Relaxed structures: Fm-3m YN(100) on Fm-3m TbN(100)

1 cell of YN(100) on 1 of TbN(100), with [01-1] along [011]; the film is strained by +0.6% and +0.6% in the plane and +0.0% along its normal. The learned potential PET-MAD placed the film on the substrate, for up to three pairs of terminations. DFT then relaxed up to 6 Å on each side of the interface, with the rest of the substrate held and the rest of the film rigid, and the same atoms of each slab alone.

The interface (19 N, 9 Tb and 10 Y atoms), relaxed in r2SCAN+rVV10:
38
Lattice="3.4758 0 0 0 3.4758 0 0 0 57.6" pbc="T T F"
N 1.733 1.734 6.898
Tb 0 3.474 6.864
Tb 1.742 1.739 9.237
N 3.47 3.474 9.22
Tb 0 0 11.68
N 1.738 1.738 11.68
N 0 0 14.138
Tb 1.738 1.738 14.138
Tb 0 0 16.596
N 1.738 1.738 16.596
N 0 0 19.053
Tb 1.738 1.738 19.053
Tb 0 0 21.511
N 1.738 1.738 21.511
N 3.472 0.002 23.949
Tb 1.741 1.737 23.949
N 1.734 1.739 26.388
Tb 0.003 3.475 26.387
N 3.474 0.001 28.828
Y 1.743 1.736 28.827
N 1.736 1.739 31.268
Y 0.005 3.474 31.267
Y 1.741 1.737 33.705
N 0.003 3.474 33.705
N 1.741 1.737 36.147
Y 0.003 3.474 36.147
Y 1.741 1.737 38.59
N 0.003 3.474 38.59
N 1.741 1.737 41.033
Y 0.003 3.474 41.033
Y 1.741 1.737 43.475
N 0.003 3.474 43.475
N 1.741 1.737 45.918
Y 0.003 3.474 45.918
Y 1.745 1.737 48.364
N 3.474 3.473 48.381
N 1.736 1.733 50.702
Y 0.003 3.473 50.736

The strained slab of Fm-3m YN(100) alone (10 N and 10 Y atoms), relaxed in r2SCAN+rVV10:
20
Lattice="3.4758 0 0 0 3.4758 0 0 0 35.84" pbc="T T F"
Y 1.742 1.736 7.001
N 3.474 3.475 7.044
N 1.739 1.737 9.357
Y 0.004 3.474 9.375
Y 1.741 1.737 11.815
N 0.003 3.474 11.815
N 1.741 1.737 14.257
Y 0.003 3.474 14.257
Y 1.741 1.737 16.7
N 0.003 3.474 16.7
N 1.741 1.737 19.143
Y 0.003 3.474 19.143
Y 1.741 1.737 21.585
N 0.003 3.474 21.585
N 1.741 1.737 24.028
Y 0.003 3.474 24.028
Y 1.745 1.737 26.474
N 3.474 3.473 26.491
N 1.736 1.733 28.812
Y 0.003 3.473 28.846
